Relaxed point defects in NdZnAsO (P4/nmm)

Each is one defect in a periodic cell, named by the atoms that it adds and removes. Nearby atoms may have rearranged, and its site needn't be the most stable one. Unless it was free, the lattice is the bulk crystal's, which may come from another functional.

O in place of one Nd atom (As16Nd15O17Zn16, charge -1), loosely relaxed in r2SCAN:
64
Lattice="-8.0766 -8.0766 0 8.0766 -8.0766 0 0 -8.0766 9.0458" pbc="T T T"
O -5.013 -11.142 0.012
O 3.065 -11.087 0.015
O -3.002 -9.113 0.019
O 5.05 -9.082 0.019
O -1.015 -7.076 0.013
O 5.049 -5.068 0.017
O -3.001 -5.041 0.02
Nd 1.023 -11.162 1.144
Nd 1.022 -2.986 1.145
Nd -3.034 -11.109 1.18
Nd 5.044 -11.119 1.181
Nd -3.106 -7.078 1.16
Nd 0.99 -7.073 1.163
Nd 4.974 -7.072 1.216
O -0.746 -15.172 1.448
As -0.961 -17.245 2.899
As -0.968 -13.061 2.905
As 3.093 -13.115 2.938
As -4.985 -9.11 2.938
As -5.026 -13.147 2.961
As -0.983 -9.108 3.01
As 3.045 -9.083 2.961
As -0.983 -5.045 3.011
Zn 1.047 -17.161 4.388
Zn 3.048 -15.151 4.449
Zn 1.047 -13.141 4.387
Zn -0.954 -15.154 4.465
Zn -7.02 -13.134 4.517
Zn -2.961 -13.129 4.462
Zn 5.051 -13.114 4.533
Zn -4.987 -11.098 4.492
Zn 3.089 -11.127 4.495
Zn -3.025 -9.11 4.532
Zn 1.053 -9.098 4.52
Zn 5.117 -9.101 4.455
Zn -0.991 -19.217 4.626
Zn -5.017 -15.155 4.55
Zn -0.996 -11.094 4.621
Zn -0.996 -7.077 4.599
As 1.054 -19.141 6.042
As -2.954 -15.156 6.019
As 1.036 -15.152 6.005
As 1.052 -11.166 6.042
As 5.061 -15.151 6.103
As -3.016 -11.148 6.109
As 5.063 -11.075 6.108
As 1.032 -7.074 6.091
Nd -0.962 -21.156 7.883
Nd -1.021 -17.162 7.881
Nd 3.039 -17.185 7.882
Nd -5.076 -17.124 7.913
Nd -5.074 -13.177 7.912
Nd -1.022 -13.145 7.878
Nd 3.04 -13.123 7.881
Nd -0.962 -9.15 7.879
O 1.001 -21.017 8.87
O -4.878 -15.151 8.898
O 1 -9.288 8.867
O -1.03 -19.159 9.043
O 1.005 -17.169 9.044
O 2.981 -15.153 9.011
O 7.028 -15.156 9.009
O 1.005 -13.132 9.042
O -1.03 -11.147 9.04

Zn in place of one As atom (As15Nd16O16Zn17, charge +3), loosely relaxed in r2SCAN:
64
Lattice="-8.0766 -8.0766 0 8.0766 -8.0766 0 0 -8.0766 9.0458" pbc="T T T"
O -1.015 -15.143 0.038
O -3.02 -13.119 0.032
O 1.01 -13.121 0.024
O -5.038 -11.093 0.045
O -1.018 -11.124 0.031
O 3.039 -11.117 0.045
O -7.067 -9.088 0.025
O -3.033 -9.099 0.049
O 5.056 -9.092 0.032
O -5.031 -7.066 0.029
O -3.032 -5.034 0.05
O -1.017 -3.009 0.032
Nd 1.006 -7.067 1.133
Nd 1.012 -15.142 1.183
Nd -3.023 -11.111 1.215
Nd 1.004 -11.089 1.173
Nd 5.054 -11.099 1.216
Nd -2.997 -7.066 1.168
Nd 5.013 -7.067 1.158
Nd 1.005 -3.044 1.173
As -0.97 -17.163 3.035
As -5.023 -13.124 2.965
As -0.974 -13.119 3.034
As 2.997 -13.143 3.017
As -5.078 -9.069 3.016
As -1.023 -9.094 2.966
As 3.053 -9.093 2.965
As -1.025 -5.043 2.966
Zn -1.261 -15.14 4.389
Zn 3.228 -15.145 4.419
Zn 1.021 -17.343 4.494
Zn 1.018 -12.946 4.492
Zn 1.015 -9.069 4.46
Zn -1.008 -7.069 4.512
Zn 3.033 -7.07 4.518
Zn 1.016 -5.065 4.454
Zn -3.066 -13.094 4.578
Zn 5.08 -13.107 4.558
Zn -5.024 -11.142 4.564
Zn -1.037 -11.064 4.595
Zn 3.053 -11.071 4.566
Zn 7.04 -11.146 4.593
Zn -2.995 -9.106 4.556
Zn 5.013 -9.117 4.575
Zn 0.982 -15.144 5.747
As 1.015 -19.196 6.113
As -2.974 -15.144 6.134
As 4.997 -15.146 6.116
As -3.04 -11.099 6.134
As 1.015 -11.094 6.113
As 5.038 -11.11 6.134
As 1.012 -7.065 6.069
Nd -1.003 -21.214 7.9
Nd -5.048 -17.156 7.909
Nd -1.057 -17.212 7.897
Nd 3.072 -17.218 7.897
Nd -5.047 -13.131 7.909
Nd -1.057 -13.074 7.897
Nd 3.072 -13.068 7.898
Nd -1.003 -9.072 7.9
O 1.005 -17.158 8.989
O -0.994 -15.143 8.979
O 3.01 -15.144 8.979
O 1.005 -13.129 8.989
